Relaxed structures from a DFT study of interstitial H near the interface of Si2N2O on Si(001)

They can include metastable forms and reference structures, such as a clean host or a free molecule. Learned potentials proposed many of the starting structures, and made any amorphous part.

A periodic cell (H9N50O25Si161, charge +1), relaxed in r2SCAN:
245
Lattice="11.5491 0 0 0 11.5491 0 -0.0578 0.2343 28.0609" pbc="T T T"
O 7.319 7.461 0.07
N 11.311 0.229 0.171
N 3.485 3.327 0.36
Si 9.466 3.909 0.725
Si 6.522 11.48 0.678
Si 1.366 0.325 0.901
Si 5.088 3.697 0.922
Si 5.877 7.629 0.871
Si 1.337 7.772 0.928
Si 9.683 0.096 0.989
Si 10.452 7.801 0.989
Si 2.062 4.014 1.154
Si 1.884 9.807 2.049
Si 5.804 1.808 2.103
Si 9.604 5.866 2.083
Si 5.954 9.641 2.102
Si 5.571 5.707 2.186
Si 9.509 2.059 2.252
Si 9.741 9.671 2.25
Si 1.659 2.076 2.42
Si 1.908 5.977 2.369
Si 7.63 5.812 3.449
Si 3.889 9.753 3.381
Si 3.799 1.914 3.486
Si 7.611 1.987 3.593
Si 11.459 5.771 3.6
Si 7.775 9.616 3.574
Si 0.076 9.745 3.619
Si 11.344 2.04 3.744
Si 3.815 5.927 3.692
Si 3.822 0.042 4.885
Si 3.825 3.879 4.869
Si 7.661 3.935 4.897
Si 7.673 7.701 4.915
Si 11.523 7.762 4.918
Si 3.858 7.894 4.917
Si 7.689 11.579 4.912
Si 11.499 0.073 5.013
Si 11.466 3.945 5.05
Si 5.735 3.936 6.25
Si 1.918 0.07 6.292
Si 5.75 0.059 6.257
Si 1.92 3.892 6.269
Si 9.532 3.934 6.338
Si 9.595 7.746 6.299
Si 1.916 7.783 6.271
Si 5.761 7.8 6.301
Si 9.569 11.594 6.337
Si 1.918 1.995 7.649
Si 5.757 2.008 7.608
Si 1.935 5.825 7.61
Si 5.731 5.84 7.638
Si 9.575 1.994 7.666
Si 9.582 5.838 7.69
Si 1.894 9.697 7.653
Si 5.758 9.722 7.664
Si 9.571 9.674 7.685
Si 3.844 2.022 8.991
Si 7.653 2.006 9.014
Si 11.527 2 8.993
Si 0.008 5.799 8.979
Si 3.819 5.816 9.012
Si 7.646 5.833 9.028
Si 3.825 9.713 9.018
Si 11.526 9.69 9.018
Si 7.654 9.719 9.055
Si 0.006 7.721 10.319
Si 3.825 7.753 10.33
Si -0.017 0.093 10.36
Si 3.837 0.126 10.363
Si 7.66 0.117 10.406
Si -0.004 3.898 10.395
Si 3.818 3.903 10.414
Si 7.662 3.901 10.412
Si 7.644 7.763 10.36
Si 9.617 7.727 11.634
Si 9.617 0.105 11.724
Si 1.915 0.164 11.719
Si 5.721 7.724 11.708
Si 1.918 7.759 11.691
Si 5.728 0.127 11.77
Si 1.896 3.898 11.812
Si 5.735 3.881 11.79
Si 9.614 3.893 11.759
Si 1.911 9.743 12.949
Si 9.633 9.655 12.943
Si 5.699 9.676 12.984
Si 5.752 5.814 13.114
Si 1.927 5.872 13.111
Si 9.582 5.857 13.056
Si 9.662 1.981 13.173
Si 1.894 1.997 13.257
Si 5.726 2.01 13.252
Si 7.675 9.543 14.198
Si 3.777 9.701 14.337
Si 0.008 9.827 14.277
Si 11.501 5.987 14.387
Si 7.741 1.938 14.523
Si 3.856 5.804 14.506
Si 7.685 5.775 14.467
Si -0.026 2.038 14.685
Si 3.795 1.988 14.702
Si 7.673 11.367 15.587
Si 3.79 7.807 15.718
Si 7.611 7.75 15.725
Si -0.011 7.995 15.659
Si 0.011 4.184 15.848
Si 7.833 3.886 15.899
Si 3.806 11.449 15.906
Si 11.447 11.497 15.938
Si 3.817 4.005 16.08
Si 9.569 8.223 16.899
Si 5.858 10.697 16.883
Si 1.864 7.871 17.07
Si 5.667 8.188 17.053
Si 5.907 3.676 17.216
Si 9.378 11.119 17.162
Si 9.751 4.41 17.32
Si 1.813 4.637 17.319
Si 1.836 11.117 17.251
O 9.298 1.007 18
N 1.707 6.302 18.029
N 1.904 9.453 17.98
N 9.119 9.589 18.058
N 6.088 2.201 18.263
H 10.095 3.352 18.294
Si 9.779 6.577 18.445
O 5.346 7.289 18.441
O 1.523 3.524 18.519
N 1.947 0.666 18.616
N 6.325 4.698 18.622
Si 6.17 0.501 18.708
N 8.28 7.148 19.1
Si 1.744 2.211 19.43
Si 5.559 6 19.416
Si 8.863 1.458 19.481
Si 6.661 3.267 19.497
Si 8.32 8.846 19.474
N 11.033 7.049 19.637
N 4.87 11.21 19.594
Si 3.333 0.343 19.709
Si 1.119 6.558 19.66
Si 1.651 9.466 19.673
N 7.504 0.482 19.872
H 7.976 6.673 19.945
O 6.835 9.382 19.94
N 3.386 2.049 19.995
N 8.258 3.018 19.963
N 4.165 5.168 20.028
O 0.086 9.656 20.064
N 2.12 7.915 20.338
O 10.135 1.168 20.445
N 2.54 10.615 20.61
Si 4.15 3.396 20.692
Si 10.851 8.388 20.729
Si 5.535 10.023 20.732
N 1.345 5.339 20.807
O 6.321 6.485 20.835
O 5.74 3.123 20.851
N 0.816 2.495 20.95
N 9.235 8.779 20.955
Si 3.007 5.453 21.194
N 4.752 8.577 21.423
Si 7.492 0.347 21.587
Si 10.845 2.07 21.593
Si 8.437 3.271 21.678
O 10.051 3.502 21.788
Si 1.341 3.898 21.803
Si 3.103 8.231 21.752
N 3.068 3.899 21.881
N 6.023 11.138 21.986
H 7.699 4.448 22.111
Si 5.943 7.457 22.099
O -0.009 8.142 22.193
Si 2.407 10.804 22.28
N 8.71 10.987 22.334
N 8.031 1.78 22.488
Si 8.688 9.306 22.483
N 2.933 6.614 22.567
O 3.6 0.199 22.722
H 1.913 6.63 22.711
N 7.168 8.486 22.763
O 1.057 11.433 22.842
N 2.591 9.277 22.981
Si 5.127 0.331 23.215
N 10.74 1.433 23.219
Si 9.123 0.725 23.414
N 5.146 2.046 23.373
N 0.819 4.317 23.444
N 5.322 6.372 23.421
H 6.026 2.541 23.45
H 6.772 8.845 23.633
O 7.907 6.038 23.824
Si 11.073 8.064 23.753
Si 0.787 1.09 23.899
N 10.497 6.493 23.944
N 9.736 9.138 23.911
N 2.168 2.143 23.95
Si 3.777 5.95 24.077
Si 3.848 2.588 24.31
Si 11.288 5.103 24.445
N 3.48 4.306 24.459
Si 6.491 5.96 24.582
Si 2.177 9.356 24.641
Si 1.866 3.683 24.696
Si 9.163 5.92 24.801
N 0.888 8.178 24.815
N 5.393 11.358 24.808
N 8.502 11.568 24.902
N 9.845 4.339 25.007
H 1.721 10.676 24.952
H 5.236 10.405 25.108
O 6.511 4.47 25.215
Si 9.192 10.04 25.282
N 3.194 6.776 25.447
O 0.554 0.713 25.458
O 6.391 7.132 25.715
O 3.44 9.293 25.723
N 0.648 5.527 25.889
Si 1.488 6.977 25.906
N 4.099 2.06 25.968
Si 5.398 0.965 26.076
N 6.838 1.954 26.135
O 8.057 9.183 26.085
O 8.855 6.662 26.212
N 9.774 1.735 26.318
N 1.609 3.234 26.348
O 10.402 10.488 26.279
Si 8.235 0.98 26.372
Si 9.733 3.427 26.449
Si 10.961 0.478 26.552
Si 6.847 3.622 26.595
Si 7.656 7.701 26.576
Si 3.524 7.965 26.674
Si 2.922 2.423 27.159
Si 0.771 4.409 27.282
N 8.341 3.882 27.358
N 1.959 7.696 27.399
O 5.431 11.643 27.457
O 5.748 4.238 27.565
H 10.001 8.159 27.631
N 10.757 3.98 27.695
O 4.695 8.041 27.738
O 2.388 1.001 27.789
N 8.123 0.285 28.001

A periodic cell (H9N50O25Si161, charge +1), relaxed in r2SCAN:
245
Lattice="11.5491 0 0 0 11.5491 0 -0.0578 0.2343 28.0609" pbc="T T T"
O 7.479 7.388 0.114
N 11.336 0.237 0.187
N 3.541 3.297 0.457
Si 6.509 11.509 0.639
Si 9.43 3.925 0.709
Si 6.009 7.64 0.841
Si 1.384 0.302 0.944
Si 5.155 3.693 0.943
Si 9.685 0.104 0.978
Si 1.493 7.828 0.96
Si 10.575 7.816 0.995
Si 2.155 3.907 1.386
Si 5.843 1.798 2.13
Si 9.649 5.887 2.07
Si 6.004 9.652 2.079
Si 1.923 9.821 2.139
Si 9.507 2.065 2.248
Si 5.625 5.726 2.169
Si 9.787 9.675 2.242
Si 1.987 5.981 2.393
Si 1.719 1.969 2.55
Si 7.674 5.823 3.449
Si 3.954 9.746 3.406
Si 3.871 1.862 3.55
Si 7.641 1.966 3.623
Si 11.504 5.775 3.589
Si 7.817 9.62 3.565
Si 3.887 5.926 3.71
Si 0.09 9.754 3.655
Si 11.338 2.026 3.767
Si 3.867 3.865 4.88
Si 7.686 3.933 4.9
Si 7.698 7.705 4.916
Si -0.005 7.756 4.925
Si 3.906 7.886 4.938
Si 3.889 11.553 4.941
Si 7.727 11.56 4.935
Si 11.492 3.946 5.046
Si 11.508 0.07 5.05
Si 1.946 0.053 6.304
Si 1.946 3.881 6.263
Si 5.765 3.915 6.27
Si 9.558 3.927 6.337
Si 9.617 7.737 6.304
Si 1.944 7.773 6.27
Si 5.799 7.791 6.323
Si 5.804 11.573 6.301
Si 9.589 11.576 6.372
Si 1.936 1.985 7.648
Si 5.782 1.98 7.631
Si 1.95 5.812 7.605
Si 5.75 5.825 7.649
Si 9.594 1.988 7.674
Si 9.595 5.826 7.692
Si 1.913 9.679 7.663
Si 5.792 9.694 7.704
Si 9.591 9.65 7.706
Si -0.004 1.982 8.997
Si 3.85 1.986 8.997
Si 7.678 1.989 9.028
Si 0.022 5.782 8.976
Si 3.827 5.798 9.013
Si 7.665 5.812 9.034
Si -0.003 9.665 9.031
Si 3.842 9.688 9.032
Si 7.684 9.691 9.088
Si 0.016 7.693 10.326
Si 3.824 7.728 10.342
Si 3.811 0.091 10.385
Si 7.677 0.1 10.42
Si 0.011 3.882 10.393
Si 3.837 3.874 10.398
Si 7.681 3.885 10.417
Si 7.662 7.73 10.377
Si -0.012 11.621 10.364
Si 9.632 7.689 11.65
Si 1.916 7.716 11.709
Si 5.727 7.699 11.707
Si 9.632 11.632 11.739
Si 5.723 0.138 11.751
Si 1.922 3.841 11.787
Si 5.747 3.874 11.779
Si 9.629 3.874 11.762
Si 1.883 11.634 11.767
Si 9.619 9.621 12.949
Si 5.647 9.682 12.93
Si 1.811 9.656 13.034
Si 1.98 5.8 13.079
Si 5.777 5.793 13.122
Si 9.622 5.827 13.077
Si 5.728 2.018 13.243
Si 9.676 1.967 13.176
Si 1.898 1.953 13.251
Si 7.62 9.618 14.123
Si 3.751 9.691 14.312
Si 0.033 5.856 14.358
Si 11.436 9.668 14.426
Si 7.746 1.977 14.51
Si 3.877 5.771 14.509
Si 7.716 5.77 14.479
Si -0.014 1.972 14.684
Si 3.799 1.978 14.688
Si 7.624 11.407 15.549
Si 7.403 7.819 15.588
Si 0.071 7.738 15.744
Si 3.799 7.799 15.676
Si 7.868 3.901 15.936
Si 0.085 4.093 15.864
Si 3.782 11.44 15.867
Si 11.412 11.458 15.964
Si 3.831 3.978 16.085
Si 5.82 10.725 16.867
N 10.462 7.563 17.037
Si 5.582 8.236 17.038
Si 1.958 7.878 17.056
Si 9.311 11.238 17.139
Si 5.912 3.68 17.207
Si 8.942 8.315 17.162
Si 1.832 11.118 17.222
Si 9.841 4.356 17.346
Si 1.863 4.628 17.361
O 9.166 1.129 17.935
N 1.788 6.316 18.01
N 1.912 9.466 17.953
N 8.938 9.789 18.119
N 6.041 2.209 18.255
H 10.134 3.334 18.366
Si 10.222 6.512 18.407
O 5.427 7.289 18.417
N 1.968 0.703 18.534
O 1.504 3.609 18.638
N 6.329 4.728 18.605
Si 6.113 0.499 18.711
H 7.822 6.703 18.74
N 8.581 7.378 18.695
Si 1.739 2.201 19.428
Si 5.494 5.987 19.434
Si 8.777 1.451 19.464
Si 6.617 3.28 19.484
Si 8.36 8.975 19.58
N 4.826 11.167 19.571
Si 3.31 0.357 19.69
Si 1.416 6.564 19.718
Si 1.641 9.503 19.656
N 11.219 6.857 19.793
N 7.447 0.449 19.861
N 3.396 2.062 19.953
N 8.19 2.994 19.953
N 4.108 5.159 20.009
O 6.852 9.369 20.037
O 0.041 9.549 19.986
N 2.194 8.026 20.324
O 10.074 1.081 20.36
Si 4.128 3.458 20.614
N 2.426 10.714 20.591
O 5.709 3.149 20.835
O 6.358 6.508 20.764
Si 10.934 8.284 20.783
Si 5.481 10.018 20.772
N 0.841 2.247 20.952
N 9.285 8.652 20.98
Si 2.811 5.498 21.163
N 4.762 8.573 21.435
Si 10.794 1.968 21.514
Si 7.422 0.29 21.587
Si 8.339 3.191 21.68
O 9.948 3.359 21.677
H 11.421 4.707 21.703
N 2.992 3.919 21.761
Si 3.113 8.157 21.818
N 5.909 11.201 21.985
Si 5.957 7.43 22.077
Si 1.574 3.19 22.235
H 7.66 4.384 22.162
O 0.068 8.152 22.24
Si 2.338 10.812 22.275
N 8.65 10.905 22.313
N 7.939 1.705 22.485
N 0.473 4.478 22.482
N 3.012 6.585 22.485
Si 8.722 9.224 22.521
O 3.474 0.295 22.684
N 7.207 8.42 22.771
O 0.968 11.347 22.908
N 2.626 9.304 22.976
Si 4.998 0.505 23.167
N 10.641 1.371 23.167
Si 9.048 0.657 23.394
N 4.868 2.228 23.353
N 5.424 6.376 23.438
H 5.713 2.773 23.485
N 1.886 2.297 23.682
H 6.836 8.71 23.677
Si 11.207 8.032 23.821
Si 0.652 1.068 23.88
O 8.111 5.997 23.911
N 9.793 9.071 23.929
Si 11.472 4.831 24.041
Si 3.774 6.085 23.992
N 10.77 6.419 24.047
Si 3.542 2.757 24.336
N 3.287 4.483 24.537
Si 6.631 5.96 24.564
Si 2.286 9.431 24.653
N 5.366 11.512 24.725
Si 9.411 5.864 24.863
N 0.958 8.292 24.932
N 8.505 11.517 24.909
N 10.035 4.254 24.957
H 5.341 10.531 24.963
H 1.864 10.768 24.956
O 6.517 4.464 25.176
Si 1.714 4.453 25.334
Si 9.261 10.009 25.295
N 3.293 6.969 25.41
O 0.592 0.785 25.464
O 6.577 7.085 25.744
O 3.625 9.454 25.658
N 3.962 2.1 25.921
Si 5.343 1.061 26.023
N 6.837 1.974 26.099
Si 1.628 7.163 26.07
O 8.186 9.14 26.153
N 9.786 1.717 26.326
O 9.071 6.63 26.263
O 10.48 10.507 26.253
Si 8.231 0.98 26.351
Si 9.837 3.419 26.43
N 1.588 3.248 26.546
Si 6.887 3.637 26.548
N 1.068 5.663 26.473
Si 10.999 0.496 26.561
Si 7.835 7.634 26.614
Si 3.716 8.147 26.628
Si 2.913 2.432 27.241
N 8.395 3.915 27.278
O 5.401 11.747 27.423
N 2.193 8.014 27.454
O 5.789 4.188 27.564
Si 0.81 4.396 27.627
O 4.937 8.151 27.642
H 10.134 8.204 27.639
N 10.76 3.968 27.766
O 2.419 0.987 27.856
N 8.116 0.294 27.985

A periodic cell (H9N50O25Si161, net moment 1 μB), relaxed in r2SCAN:
245
Lattice="11.5491 0 0 0 11.5491 0 -0.0578 0.2343 28.0609" pbc="T T T"
O 7.347 7.464 0.084
N 11.329 0.209 0.186
N 3.516 3.275 0.386
Si 9.47 3.918 0.731
Si 6.539 11.474 0.691
Si 1.383 0.267 0.936
Si 5.119 3.674 0.941
Si 5.887 7.619 0.865
Si 1.344 7.716 0.901
Si 9.693 0.086 1.006
Si 10.469 7.793 0.992
Si 2.107 3.968 1.204
Si 1.892 9.75 2.05
Si 5.828 1.792 2.12
Si 9.615 5.867 2.084
Si 5.955 9.631 2.096
Si 9.531 2.061 2.246
Si 5.59 5.697 2.181
Si 9.747 9.658 2.26
Si 1.676 2.03 2.444
Si 1.917 5.956 2.374
Si 7.639 5.815 3.444
Si 3.898 9.74 3.376
Si 3.821 1.909 3.499
Si 7.635 1.986 3.596
Si 11.465 5.769 3.601
Si 7.778 9.612 3.571
Si 0.084 9.724 3.624
Si 11.353 2.028 3.75
Si 3.83 5.923 3.69
Si 3.831 3.878 4.875
Si 7.669 3.94 4.896
Si 7.677 7.701 4.92
Si 11.527 7.753 4.933
Si 3.869 7.89 4.921
Si 3.83 11.579 4.889
Si 7.699 11.576 4.913
Si 11.508 0.061 5.017
Si 11.473 3.941 5.049
Si 1.925 0.071 6.296
Si 5.758 0.061 6.258
Si 1.924 3.9 6.273
Si 5.743 3.941 6.251
Si 9.538 3.939 6.337
Si 1.924 7.786 6.275
Si 5.767 7.804 6.307
Si 9.597 7.751 6.305
Si 9.575 11.591 6.339
Si 1.918 2.001 7.648
Si 5.758 2.013 7.604
Si 1.935 5.832 7.613
Si 5.735 5.846 7.638
Si 9.58 1.999 7.661
Si 9.584 5.843 7.69
Si 1.899 9.702 7.654
Si 5.76 9.726 7.665
Si 9.572 9.675 7.685
Si 3.845 2.035 8.988
Si 7.655 2.018 9.007
Si 11.526 2.012 8.994
Si 0.007 5.814 8.984
Si 3.82 5.827 9.013
Si 7.648 5.842 9.027
Si 3.829 9.726 9.02
Si 11.528 9.7 9.018
Si 7.656 9.727 9.055
Si 0.003 7.736 10.325
Si 3.825 7.766 10.331
Si -0.021 0.106 10.36
Si 3.834 0.141 10.36
Si 7.659 0.132 10.398
Si -0.008 3.912 10.396
Si 3.814 3.915 10.414
Si 7.66 3.914 10.411
Si 7.643 7.773 10.361
Si 9.613 7.745 11.639
Si 9.608 0.127 11.719
Si 1.911 0.187 11.712
Si 5.718 7.739 11.707
Si 1.917 7.777 11.692
Si 5.729 0.153 11.757
Si 1.892 3.917 11.808
Si 5.732 3.899 11.785
Si 9.609 3.911 11.758
Si 9.62 9.679 12.94
Si 1.906 9.768 12.943
Si 5.699 9.704 12.967
Si 5.742 5.829 13.115
Si 1.921 5.889 13.109
Si 9.575 5.876 13.059
Si 5.721 2.031 13.245
Si 9.652 2.004 13.172
Si 1.885 2.017 13.253
Si 7.662 9.567 14.199
Si 3.782 9.741 14.318
Si -0.001 9.865 14.264
Si 11.496 6.015 14.389
Si 7.73 1.965 14.526
Si 3.844 5.822 14.511
Si 7.674 5.797 14.469
Si 3.79 2.011 14.695
Si 11.512 2.068 14.684
Si -0.029 8.037 15.643
Si 7.661 11.393 15.586
Si 3.792 7.848 15.685
Si 7.582 7.772 15.726
Si 0 4.209 15.848
Si 7.814 3.913 15.906
Si 3.806 11.48 15.9
Si 11.441 11.531 15.933
Si 3.795 4.015 16.082
Si 9.546 8.257 16.88
Si 5.85 10.712 16.885
Si 1.87 7.939 17.017
Si 5.636 8.197 17.063
Si 5.88 3.688 17.215
Si 9.371 11.147 17.152
Si 1.834 11.166 17.242
Si 9.736 4.448 17.314
Si 1.795 4.652 17.325
N 1.73 6.362 17.949
O 9.299 1.034 17.998
N 1.901 9.507 17.967
N 9.1 9.619 18.047
N 6.101 2.215 18.266
H 10.08 3.394 18.293
Si 9.765 6.622 18.429
O 5.267 7.283 18.433
O 1.476 3.527 18.527
N 1.954 0.703 18.614
N 6.256 4.715 18.629
Si 6.175 0.514 18.709
N 8.259 7.181 19.081
Si 5.425 5.988 19.419
Si 8.869 1.489 19.477
Si 1.758 2.24 19.455
Si 6.666 3.297 19.49
Si 1.157 6.69 19.547
Si 8.298 8.875 19.462
N 11.047 7.144 19.571
N 4.871 11.232 19.594
Si 3.34 0.377 19.704
Si 1.665 9.539 19.671
N 7.517 0.503 19.873
H 7.886 6.683 19.883
N 3.412 2.085 19.973
N 8.264 3.049 19.961
N 4.019 5.142 20.014
O 6.815 9.402 19.95
O 0.096 9.741 20.069
N 2.123 7.992 20.295
O 10.165 1.231 20.428
Si 4.174 3.451 20.631
N 1.284 5.383 20.605
N 2.536 10.688 20.625
Si 10.858 8.455 20.69
Si 5.5 10.028 20.743
O 6.229 6.471 20.813
O 5.755 3.164 20.85
N 9.237 8.823 20.926
N 0.931 2.36 21.092
H 0.503 5.383 21.251
Si 2.843 5.386 21.262
N 4.716 8.601 21.438
Si 7.481 0.358 21.582
Si 10.871 2.092 21.607
Si 8.451 3.286 21.675
O 10.071 3.515 21.794
Si 3.059 8.114 21.78
N 3.166 3.852 21.925
N 6.002 11.172 21.981
H 7.729 4.466 22.126
Si 5.903 7.462 22.081
O -0.032 8.154 22.158
Si 2.409 10.766 22.297
N 8.693 10.992 22.339
Si 1.749 3.124 22.407
N 8.034 1.793 22.483
N 2.989 6.548 22.494
Si 8.682 9.303 22.464
N 7.172 8.47 22.73
O 3.576 11.715 22.808
O 1.047 11.386 22.882
N 2.566 9.232 22.982
Si 5.118 0.336 23.234
N 10.729 1.425 23.235
Si 9.103 0.725 23.414
N 5.119 2.054 23.417
H 5.978 2.584 23.361
N 5.376 6.394 23.44
N 0.881 4.223 23.458
H 6.819 8.757 23.644
Si 11.088 8.044 23.718
N 2.131 2.172 23.845
Si 0.735 1.022 23.933
O 7.944 6.049 23.853
N 10.536 6.457 23.924
N 9.737 9.114 23.895
Si 3.777 6.004 23.956
Si 11.287 5.022 24.332
Si 3.852 2.642 24.369
N 3.498 4.347 24.521
Si 6.519 5.969 24.596
Si 2.163 9.319 24.642
Si 9.203 5.92 24.814
N 0.859 8.149 24.832
N 5.431 11.345 24.813
Si 1.864 3.954 24.928
N 8.518 11.565 24.909
N 9.865 4.324 24.994
H 1.679 10.626 24.957
H 5.264 10.392 25.103
O 6.529 4.47 25.216
Si 9.218 10.032 25.268
N 3.227 6.816 25.371
O 0.608 0.732 25.504
N 0.849 5.354 25.75
O 6.445 7.123 25.748
Si 1.538 6.933 25.84
O 3.406 9.311 25.758
N 4.073 2.009 25.968
Si 5.42 0.951 26.071
N 6.852 1.95 26.134
O 8.101 9.18 26.099
O 8.925 6.669 26.226
O 10.444 10.49 26.244
N 9.799 1.73 26.329
Si 8.252 0.975 26.38
N 1.642 3.137 26.417
Si 9.749 3.425 26.444
Si 10.982 0.471 26.575
Si 6.862 3.619 26.591
Si 7.709 7.698 26.598
Si 3.536 7.948 26.654
Si 2.952 2.348 27.221
N 8.359 3.886 27.345
Si 0.81 4.337 27.342
N 1.973 7.597 27.373
O 5.447 11.654 27.464
O 5.753 4.206 27.564
H 10.005 8.183 27.641
N 10.765 4.024 27.676
O 4.709 8.02 27.72
O 2.43 0.923 27.835
N 8.141 0.278 28.001

A periodic cell (H9N50O25Si161, net moment 1 μB), relaxed in r2SCAN:
245
Lattice="11.5491 0 0 0 11.5491 0 -0.0578 0.2343 28.0609" pbc="T T T"
O 7.318 7.46 0.068
N 11.309 0.229 0.168
N 3.483 3.324 0.348
Si 9.464 3.909 0.729
Si 6.524 11.481 0.683
Si 1.365 0.322 0.902
Si 5.084 3.692 0.922
Si 5.876 7.627 0.875
Si 1.333 7.77 0.928
Si 9.682 0.095 0.992
Si 10.454 7.8 0.989
Si 2.065 4.012 1.155
Si 1.882 9.805 2.047
Si 5.802 1.807 2.102
Si 9.607 5.866 2.079
Si 5.95 9.642 2.1
Si 9.51 2.061 2.25
Si 5.575 5.701 2.183
Si 9.737 9.669 2.25
Si 1.66 2.075 2.417
Si 1.907 5.978 2.366
Si 7.63 5.814 3.441
Si 3.888 9.753 3.375
Si 3.798 1.918 3.485
Si 7.61 1.988 3.589
Si 11.458 5.775 3.596
Si 7.773 9.617 3.571
Si 0.074 9.743 3.618
Si 11.345 2.037 3.739
Si 3.816 5.927 3.688
Si 3.822 0.042 4.883
Si 3.823 3.881 4.871
Si 7.66 3.938 4.894
Si 7.671 7.702 4.914
Si 11.523 7.762 4.922
Si 3.86 7.895 4.916
Si 7.687 11.581 4.911
Si 11.5 0.073 5.013
Si 11.466 3.944 5.045
Si 5.735 3.937 6.249
Si 1.918 0.07 6.292
Si 5.749 0.06 6.257
Si 1.918 3.896 6.27
Si 9.532 3.935 6.334
Si 9.594 7.749 6.298
Si 1.918 7.784 6.27
Si 5.761 7.801 6.301
Si 9.568 11.595 6.335
Si 1.917 1.996 7.648
Si 5.756 2.008 7.606
Si 1.932 5.828 7.609
Si 5.732 5.842 7.635
Si 1.897 9.698 7.649
Si 9.577 1.995 7.663
Si 9.581 5.84 7.685
Si 5.756 9.722 7.661
Si 9.57 9.674 7.678
Si 3.844 2.023 8.99
Si 7.653 2.006 9.012
Si 11.527 2.002 8.994
Si 0.005 5.804 8.98
Si 3.818 5.817 9.011
Si 7.646 5.832 9.024
Si 3.826 9.714 9.017
Si 7.655 9.718 9.05
Si 11.527 9.692 9.013
Si 0.005 7.726 10.32
Si 3.826 7.754 10.329
Si -0.015 0.093 10.36
Si 3.837 0.125 10.361
Si 7.661 0.116 10.403
Si -0.004 3.902 10.395
Si 3.817 3.904 10.414
Si 7.662 3.902 10.411
Si 7.645 7.763 10.358
Si 9.616 7.728 11.635
Si 9.616 0.106 11.72
Si 1.916 0.167 11.717
Si 5.721 7.723 11.705
Si 1.918 7.76 11.69
Si 5.73 0.128 11.764
Si 1.896 3.9 11.808
Si 5.735 3.881 11.785
Si 9.614 3.893 11.756
Si 1.912 9.746 12.948
Si 9.631 9.657 12.942
Si 5.699 9.677 12.98
Si 5.753 5.814 13.111
Si 1.929 5.872 13.108
Si 9.583 5.857 13.055
Si 5.726 2.01 13.246
Si 9.663 1.983 13.169
Si 1.895 1.999 13.255
Si 7.673 9.545 14.199
Si 3.779 9.701 14.337
Si 0.009 9.826 14.275
Si 11.504 5.984 14.387
Si 7.741 1.94 14.521
Si 3.857 5.805 14.507
Si 7.685 5.776 14.466
Si -0.026 2.038 14.687
Si 3.797 1.99 14.703
Si 7.673 11.372 15.585
Si 3.792 7.808 15.718
Si 7.609 7.751 15.724
Si -0.011 7.992 15.657
Si 0.015 4.178 15.847
Si 7.835 3.887 15.897
Si 3.807 11.452 15.905
Si 11.447 11.496 15.937
Si 3.818 4.005 16.079
Si 9.569 8.224 16.895
Si 5.858 10.696 16.878
Si 1.866 7.871 17.065
Si 5.667 8.191 17.052
Si 5.907 3.672 17.209
Si 1.837 11.117 17.246
Si 9.378 11.118 17.157
Si 9.752 4.413 17.314
Si 1.817 4.638 17.312
O 9.298 1.005 18.002
N 1.708 6.302 18.031
N 1.905 9.453 17.981
N 9.117 9.589 18.059
N 6.088 2.198 18.265
H 10.09 3.359 18.297
Si 9.779 6.578 18.44
O 5.346 7.287 18.442
O 1.531 3.528 18.523
N 1.947 0.664 18.617
N 6.325 4.695 18.622
Si 6.169 0.497 18.704
N 8.28 7.147 19.102
Si 1.745 2.211 19.426
Si 5.56 5.997 19.412
Si 8.861 1.456 19.48
Si 6.659 3.264 19.495
Si 8.32 8.845 19.471
N 11.032 7.05 19.638
N 4.87 11.209 19.597
Si 3.332 0.341 19.707
Si 1.118 6.558 19.656
Si 1.652 9.465 19.671
N 7.503 0.48 19.872
H 7.98 6.671 19.947
O 6.836 9.38 19.946
N 3.385 2.047 19.998
N 8.256 3.015 19.964
N 4.165 5.166 20.028
O 0.088 9.657 20.067
N 2.12 7.915 20.339
O 10.133 1.168 20.446
N 2.541 10.613 20.611
Si 4.149 3.395 20.69
Si 10.851 8.388 20.728
Si 5.534 10.023 20.731
N 1.343 5.34 20.807
O 6.32 6.482 20.836
N 0.815 2.495 20.949
O 5.739 3.123 20.851
N 9.236 8.779 20.954
Si 3.005 5.452 21.191
N 4.752 8.576 21.424
Si 7.491 0.345 21.585
Si 10.845 2.07 21.591
Si 8.434 3.269 21.677
O 10.048 3.501 21.788
Si 1.341 3.898 21.801
Si 3.102 8.23 21.751
N 3.067 3.898 21.879
N 6.022 11.136 21.987
H 7.697 4.445 22.111
Si 5.943 7.455 22.097
O -0.009 8.142 22.193
Si 2.407 10.802 22.279
N 8.71 10.985 22.333
N 8.03 1.778 22.488
Si 8.688 9.304 22.482
N 2.933 6.612 22.565
O 3.599 0.194 22.727
H 1.914 6.628 22.71
N 7.169 8.482 22.764
O 1.056 11.432 22.84
N 2.589 9.274 22.98
Si 5.127 0.329 23.216
N 10.739 1.432 23.217
Si 9.122 0.723 23.414
N 5.143 2.045 23.37
N 0.818 4.316 23.441
N 5.322 6.37 23.419
H 6.022 2.539 23.452
H 6.779 8.832 23.64
O 7.907 6.035 23.822
Si 11.073 8.064 23.753
Si 0.785 1.088 23.897
N 2.165 2.142 23.946
N 10.497 6.492 23.942
N 9.736 9.137 23.909
Si 3.777 5.947 24.076
Si 3.845 2.585 24.309
Si 11.289 5.102 24.444
N 3.479 4.304 24.457
Si 6.491 5.958 24.58
Si 2.178 9.353 24.641
Si 1.863 3.681 24.695
Si 9.163 5.918 24.799
N 0.888 8.175 24.815
N 5.396 11.357 24.808
H 1.721 10.673 24.949
N 8.5 11.566 24.899
N 9.846 4.338 25.003
H 5.243 10.403 25.107
O 6.508 4.469 25.212
Si 9.191 10.04 25.281
N 3.195 6.776 25.444
O 0.552 0.709 25.454
O 6.394 7.132 25.711
O 3.442 9.291 25.72
N 0.651 5.524 25.886
Si 1.489 6.975 25.907
N 4.095 2.054 25.964
Si 5.398 0.963 26.078
N 6.837 1.953 26.129
O 8.055 9.182 26.08
O 8.856 6.662 26.208
N 9.773 1.735 26.309
N 1.604 3.23 26.344
O 10.403 10.488 26.274
Si 8.234 0.98 26.372
Si 9.732 3.427 26.447
Si 10.96 0.478 26.552
Si 6.845 3.62 26.595
Si 7.657 7.7 26.577
Si 3.526 7.963 26.674
Si 2.918 2.419 27.157
Si 0.771 4.405 27.284
N 8.339 3.881 27.353
N 1.962 7.695 27.397
O 5.433 11.644 27.457
O 5.742 4.231 27.56
H 9.995 8.166 27.632
N 10.755 3.98 27.691
O 4.701 8.039 27.732
O 2.383 0.996 27.782
N 8.124 0.285 27.995
